Relaxed structures: Fe(110) on GeO2(100) (rutile structure)

The metal film is strained to fit the substrate, and the learned potential PET-MAD placed it. DFT then relaxed the substrate's upper half and the film's two nearest planes, with the rest of the film rigid.

The substrate's slab alone (24 Ge and 48 O atoms), relaxed in r2SCAN+rVV10:
72
Lattice="0 -8.6059 0 8.7952 -2.8686 0 0 0 26.5844" pbc="T T F"
O 1.59 -8.616 5.5
O 5.987 -8.616 5.5
O 1.59 -5.747 5.5
O 5.987 -5.747 5.5
O 1.59 -2.878 5.5
O 5.987 -2.878 5.5
Ge 6.506 -10.049 6.474
Ge 2.109 -7.181 6.474
Ge 6.506 -7.181 6.474
Ge 2.109 -4.312 6.474
Ge 6.506 -4.312 6.474
Ge 2.109 -1.443 6.474
O 3.184 -8.606 7.255
O 7.581 -8.606 7.255
O 3.184 -5.738 7.255
O 7.581 -5.738 7.255
O 3.184 -2.869 7.255
O 7.581 -2.869 7.255
O 5.305 -10.042 7.864
O 0.908 -7.173 7.864
O 5.305 -7.173 7.864
O 0.908 -4.305 7.864
O 5.305 -4.304 7.864
O 0.908 -1.436 7.864
Ge 4.385 -8.607 8.679
Ge 8.782 -8.607 8.679
Ge 4.385 -5.738 8.679
Ge 8.782 -5.738 8.679
Ge 4.385 -2.87 8.679
Ge 8.782 -2.87 8.679
O 7.941 -10.04 9.542
O 3.543 -7.172 9.542
O 7.941 -7.172 9.542
O 3.543 -4.303 9.542
O 7.941 -4.303 9.542
O 3.543 -1.434 9.542
O 1.351 -8.611 10.005
O 1.356 -5.707 9.987
O 1.332 -2.864 10.007
O 5.73 -2.899 10.045
O 5.693 -8.598 10.096
O 5.689 -5.767 10.12
Ge 6.659 -7.187 10.759
Ge 2.125 -7.158 10.861
Ge 2.164 -4.278 10.879
Ge 2.174 -1.43 10.882
Ge 6.558 -10.103 11.016
Ge 6.617 -4.278 10.961
O 3.082 -5.716 11.716
O 3.101 -2.855 11.689
O 7.539 -2.897 11.746
O 3.05 -8.558 11.763
O 7.339 -8.52 11.793
O 7.394 -5.795 11.779
O 0.84 -7.062 12.158
O 0.934 -4.28 12.254
O 0.972 -1.465 12.273
O 5.371 -10.113 12.353
O 5.354 -4.331 12.372
Ge 8.65 -8.536 13.095
Ge 8.714 -5.671 13.11
Ge 4.162 -5.474 13.129
Ge 4.322 -2.715 13.068
Ge 0.162 -8.509 13.359
Ge 3.249 -8.512 13.593
O 4.395 -7.107 13.693
O 8.112 -9.926 14.043
O 8.237 -7.094 14.091
O 8.203 -4.259 14.083
O 3.666 -4.109 14.093
O 3.681 -1.473 14.188
O 1.712 -8.216 14.303

The substrate's slab alone (24 Ge and 48 O atoms), relaxed in r2SCAN+rVV10:
72
Lattice="0 -8.6059 0 8.7952 -2.8686 0 0 0 26.5844" pbc="T T F"
O 1.59 -8.616 5.5
O 5.987 -8.616 5.5
O 1.59 -5.747 5.5
O 5.987 -5.747 5.5
O 1.59 -2.878 5.5
O 5.987 -2.878 5.5
Ge 6.506 -10.049 6.474
Ge 2.109 -7.181 6.474
Ge 6.506 -7.181 6.474
Ge 2.109 -4.312 6.474
Ge 6.506 -4.312 6.474
Ge 2.109 -1.443 6.474
O 3.184 -8.606 7.255
O 7.581 -8.606 7.255
O 3.184 -5.738 7.255
O 7.581 -5.738 7.255
O 3.184 -2.869 7.255
O 7.581 -2.869 7.255
O 5.305 -10.042 7.864
O 0.908 -7.173 7.864
O 5.305 -7.173 7.864
O 0.908 -4.305 7.864
O 5.305 -4.304 7.864
O 0.908 -1.436 7.864
Ge 4.385 -8.607 8.679
Ge 8.782 -8.607 8.679
Ge 4.385 -5.738 8.679
Ge 8.782 -5.738 8.679
Ge 4.385 -2.87 8.679
Ge 8.782 -2.87 8.679
O 7.941 -10.04 9.542
O 3.543 -7.172 9.542
O 7.941 -7.172 9.542
O 3.543 -4.303 9.542
O 7.941 -4.303 9.542
O 3.543 -1.434 9.542
O 1.335 -8.607 10.043
O 5.733 -8.607 10.043
O 1.335 -5.738 10.043
O 5.733 -5.738 10.043
O 1.335 -2.869 10.043
O 5.733 -2.869 10.043
Ge 6.585 -10.041 10.892
Ge 2.188 -7.172 10.892
Ge 6.585 -7.172 10.892
Ge 2.188 -4.304 10.892
Ge 6.585 -4.304 10.892
Ge 2.188 -1.435 10.892
O 3.109 -8.607 11.704
O 7.507 -8.607 11.704
O 3.109 -5.738 11.704
O 7.507 -5.738 11.704
O 3.109 -2.869 11.704
O 7.507 -2.869 11.704
O 5.385 -10.041 12.316
O 0.987 -7.173 12.316
O 5.385 -7.173 12.316
O 0.987 -4.304 12.316
O 5.385 -4.304 12.316
O 0.987 -1.435 12.316
Ge 4.306 -8.607 13.089
Ge 8.704 -8.607 13.089
Ge 4.306 -5.738 13.089
Ge 8.704 -5.738 13.089
Ge 4.306 -2.87 13.089
Ge 8.704 -2.87 13.089
O 8.175 -10.041 14.057
O 3.777 -7.173 14.057
O 8.175 -7.173 14.057
O 3.777 -4.304 14.057
O 8.175 -4.304 14.057
O 3.777 -1.435 14.057

The strained film alone (52 Fe atoms), relaxed in r2SCAN+rVV10:
52
Lattice="0 -8.6059 0 8.7952 -2.8686 0 0 0 26.5844" pbc="T T F"
Fe 8.161 -9.779 16.402
Fe 3.425 -9.558 16.402
Fe 6.131 -8.455 16.402
Fe 1.395 -8.234 16.402
Fe 4.102 -7.131 16.402
Fe 6.808 -6.027 16.402
Fe 2.072 -5.807 16.402
Fe 4.778 -4.703 16.402
Fe 0.042 -4.483 16.402
Fe 7.484 -3.6 16.402
Fe 2.748 -3.379 16.402
Fe 5.455 -2.276 16.402
Fe 0.719 -2.055 16.402
Fe 6.805 -10.329 18.374
Fe 4.775 -9.005 18.374
Fe 7.481 -7.901 18.374
Fe 2.745 -7.681 18.374
Fe 5.452 -6.577 18.374
Fe 0.716 -6.357 18.374
Fe 8.158 -5.474 18.374
Fe 3.422 -5.254 18.374
Fe 6.128 -4.15 18.374
Fe 1.392 -3.93 18.374
Fe 4.098 -2.826 18.374
Fe 2.069 -1.502 18.374
Fe 0.039 -0.178 18.374
Fe 8.145 -9.754 20.392
Fe 3.409 -9.533 20.392
Fe 6.115 -8.43 20.392
Fe 1.379 -8.209 20.392
Fe 4.086 -7.106 20.392
Fe 6.792 -6.003 20.392
Fe 2.056 -5.782 20.392
Fe 4.762 -4.679 20.392
Fe 0.026 -4.458 20.392
Fe 7.468 -3.575 20.392
Fe 2.733 -3.355 20.392
Fe 5.439 -2.251 20.392
Fe 0.703 -2.031 20.392
Fe 6.792 -10.306 22.411
Fe 4.762 -8.982 22.411
Fe 7.468 -7.878 22.411
Fe 2.733 -7.658 22.411
Fe 5.439 -6.554 22.411
Fe 0.703 -6.334 22.411
Fe 8.145 -5.451 22.411
Fe 3.409 -5.23 22.411
Fe 6.115 -4.127 22.411
Fe 1.379 -3.906 22.411
Fe 4.086 -2.803 22.411
Fe 2.056 -1.479 22.411
Fe 0.026 -0.155 22.411
